Relaxed structures: AgCr4MnSe8

In AgCr4MnSe8, one Se atom in 16 (next to 3 Cr and 1 Mn) was replaced by Cl, As or Br. All runs used one cell of 28 atoms, in which the atoms and the lattice relaxed.

AgCr4MnSe8 (I-4m2), spin-polarized, relaxed in r2SCAN:
{"group": "I-4m2", "cell": {"a": 7.542, "c": 10.654}, "sites": [["Ag", "2a", 0, 0, 0], ["Cr", "8i", 0, 0.253, 0.3735], ["Mn", "2d", 0, 0.5, 0.75], ["Se", "8i", 0, 0.2294, 0.615], ["Se", "8i", 0, 0.2769, 0.1381]]}

AgCr4MnSe8 (I-4m2), spin-polarized, relaxed in PBEsol:
{"group": "I-4m2", "cell": {"a": 7.419, "c": 10.49}, "sites": [["Ag", "2a", 0, 0, 0], ["Cr", "8i", 0, 0.2532, 0.3734], ["Mn", "2d", 0, 0.5, 0.75], ["Se", "8i", 0, 0.2304, 0.6152], ["Se", "8i", 0, 0.2767, 0.1383]]}

Cl substituting for Se (next to 3 Cr and 1 Mn) in AgCr4MnSe8 (I-4m2), 1 in 16, spin-polarized, relaxed in r2SCAN:
28
Lattice="0 -5.347 -5.347 -0.0095 -5.33 5.33 -10.6821 -0.0095 0.0095" pbc="T T T"
Cr -6.695 -3.999 -3.936
Se -9.199 -3.883 -3.856
Se -3.865 -6.825 -1.492
Se -6.818 -3.876 -1.471
Se -9.199 -1.491 -1.464
Cr -1.355 -6.685 -1.361
Cr -9.346 -4.003 -1.344
Cr -6.695 -1.411 -1.348
Se -9.463 -6.577 -1.21
Se -1.231 -4.112 -1.235
Ag -5.323 -5.362 0.015
Ag -10.674 -0.018 0.018
Se -4.135 -9.447 1.199
Se -1.233 -6.563 1.216
Se -9.463 -4.137 1.23
Se -6.557 -1.219 1.219
Cr -1.355 -3.986 1.338
Cr -3.975 -1.346 1.346
Cr -9.349 -6.709 1.362
Se -6.83 -6.828 1.481
Se -3.865 -3.855 1.478
Se -1.481 -1.474 1.474
Mn -8.058 -2.63 2.63
Mn -2.694 -7.997 2.65
Se -1.482 -3.857 3.857
Cr -3.936 -3.978 3.978
Se -4.135 -6.546 4.1
Cl -6.603 -4.085 4.085

Cl substituting for Se (next to 3 Cr and 1 Mn) in AgCr4MnSe8 (I-4m2), 1 in 16, spin-polarized, relaxed in PBEsol:
28
Lattice="0 -5.258 -5.258 -0.0053 -5.2487 5.2487 -10.5205 -0.0052 0.0052" pbc="T T T"
Cr -6.591 -3.935 -3.881
Se -9.057 -3.814 -3.798
Se -3.806 -6.714 -1.462
Se -6.723 -3.805 -1.453
Se -9.057 -1.46 -1.444
Cr -1.334 -6.575 -1.338
Cr -9.207 -3.933 -1.325
Cr -6.591 -1.377 -1.323
Se -9.318 -6.47 -1.196
Se -1.217 -4.039 -1.219
Ag -5.252 -5.266 0.008
Ag -10.517 -0.006 0.006
Se -4.062 -9.294 1.194
Se -1.215 -6.461 1.203
Se -9.318 -4.062 1.212
Se -6.454 -1.207 1.207
Cr -9.21 -6.599 1.34
Cr -1.334 -3.92 1.317
Cr -3.908 -1.326 1.326
Se -1.455 -1.449 1.449
Se -6.729 -6.716 1.458
Se -3.806 -3.796 1.456
Mn -2.646 -7.869 2.611
Mn -7.92 -2.603 2.603
Se -1.459 -3.793 3.793
Cr -3.876 -3.921 3.921
Se -4.062 -6.452 4.036
Cl -6.493 -4.028 4.028

As substituting for Se (next to 3 Cr and 1 Mn) in AgCr4MnSe8 (I-4m2), 1 in 16, spin-polarized, relaxed in r2SCAN:
28
Lattice="0 -5.325 -5.325 0.0081 -5.3206 5.3206 -10.6393 0.0081 -0.0081" pbc="T T T"
Se -4.102 -4.104 -4.102
Mn -2.654 -2.673 -2.653
Se -3.856 -6.805 -1.475
Se -6.789 -3.848 -1.477
Cr -9.267 -3.966 -1.359
Cr -1.344 -6.684 -1.343
Se -9.405 -6.54 -1.236
Se -1.206 -4.109 -1.216
Se -4.102 -1.223 -1.221
Ag -5.31 -5.306 -0.019
Ag -0.004 -0.006 0.006
Se -1.214 -6.549 1.224
Se -9.405 -4.089 1.215
Se -6.542 -1.214 1.214
Cr -6.651 -9.289 1.313
Cr -9.284 -6.657 1.332
Cr -3.975 -1.347 1.347
Se -9.151 -9.159 1.447
Cr -1.344 -3.982 1.359
Se -6.785 -6.78 1.455
Se -3.856 -3.85 1.48
Se -1.471 -1.478 1.478
Mn -7.969 -2.657 2.657
Se -9.151 -6.772 3.834
Se -1.458 -3.852 3.852
Cr -6.651 -6.638 3.964
Cr -4.006 -3.98 3.98
As -6.565 -4.071 4.071

As substituting for Se (next to 3 Cr and 1 Mn) in AgCr4MnSe8 (I-4m2), 1 in 16, spin-polarized, relaxed in PBEsol:
28
Lattice="0 -5.2293 -5.2293 0.0215 -5.2433 5.2433 -10.4583 0.0215 -0.0215" pbc="T T T"
Se -4.019 -4.027 -4.022
Mn -2.599 -2.63 -2.599
Se -6.658 -3.758 -1.471
Se -3.789 -6.695 -1.438
Cr -1.319 -6.579 -1.307
Cr -9.093 -3.88 -1.349
Se -9.233 -6.42 -1.222
Se -1.18 -4.04 -1.19
Se -4.019 -1.208 -1.202
Ag -5.222 -5.202 -0.027
Ag -0.011 -0.003 0.003
Se -1.188 -6.452 1.223
Se -9.233 -4.007 1.191
Se -6.432 -1.194 1.194
Cr -6.515 -9.134 1.28
Cr -9.113 -6.539 1.31
Cr -1.319 -3.922 1.35
Cr -3.9 -1.329 1.329
Se -8.977 -9.002 1.424
Se -6.651 -6.662 1.432
Se -3.789 -3.791 1.465
Se -1.438 -1.46 1.46
Mn -7.836 -2.601 2.601
Se -8.977 -6.653 3.772
Se -1.441 -3.8 3.8
Cr -6.515 -6.509 3.904
Cr -3.951 -3.928 3.928
As -6.469 -3.985 3.985

Br substituting for Se (next to 3 Cr and 1 Mn) in AgCr4MnSe8 (I-4m2), 1 in 16, spin-polarized, relaxed in r2SCAN:
28
Lattice="0 -5.3624 -5.3624 -0.0124 -5.3426 5.3426 -10.7097 -0.0124 0.0124" pbc="T T T"
Cr -6.708 -4.014 -3.918
Se -9.218 -3.901 -3.853
Se -3.865 -6.849 -1.494
Se -6.838 -3.91 -1.453
Se -9.218 -1.509 -1.461
Cr -1.361 -6.701 -1.362
Cr -9.379 -4.019 -1.343
Cr -6.708 -1.444 -1.348
Se -9.506 -6.585 -1.201
Se -1.241 -4.125 -1.237
Ag -5.324 -5.394 0.032
Ag -10.692 -0.028 0.028
Se -4.14 -9.478 1.206
Se -1.236 -6.582 1.22
Se -9.506 -4.162 1.222
Se -6.56 -1.214 1.214
Cr -1.361 -4.001 1.339
Cr -9.372 -6.738 1.376
Cr -3.975 -1.355 1.355
Se -6.849 -6.859 1.496
Se -3.865 -3.868 1.486
Se -1.479 -1.482 1.482
Mn -8.182 -2.539 2.539
Mn -2.702 -8.019 2.657
Se -1.463 -3.865 3.865
Cr -3.914 -3.991 3.991
Se -4.14 -6.568 4.116
Br -6.65 -4.058 4.058

Br substituting for Se (next to 3 Cr and 1 Mn) in AgCr4MnSe8 (I-4m2), 1 in 16, spin-polarized, relaxed in PBEsol:
28
Lattice="0 -5.2746 -5.2746 -0.0116 -5.2601 5.2601 -10.5463 -0.0116 0.0116" pbc="T T T"
Cr -6.601 -3.953 -3.859
Se -9.074 -3.836 -3.794
Se -3.81 -6.74 -1.466
Se -6.743 -3.844 -1.431
Se -9.074 -1.48 -1.439
Cr -1.343 -6.591 -1.339
Cr -9.241 -3.952 -1.323
Cr -6.601 -1.415 -1.322
Se -9.361 -6.481 -1.182
Se -1.229 -4.052 -1.223
Ag -5.254 -5.303 0.028
Ag -10.531 -0.023 0.023
Se -4.069 -9.325 1.197
Se -1.222 -6.481 1.206
Se -9.361 -4.092 1.207
Se -6.456 -1.202 1.202
Cr -1.343 -3.935 1.316
Cr -3.909 -1.334 1.334
Cr -9.234 -6.631 1.356
Se -6.749 -6.748 1.474
Se -3.81 -3.809 1.465
Se -1.455 -1.458 1.458
Mn -8.045 -2.513 2.513
Mn -2.657 -7.89 2.616
Se -1.439 -3.801 3.801
Cr -3.853 -3.933 3.933
Br -6.541 -4 4
Se -4.069 -6.472 4.051
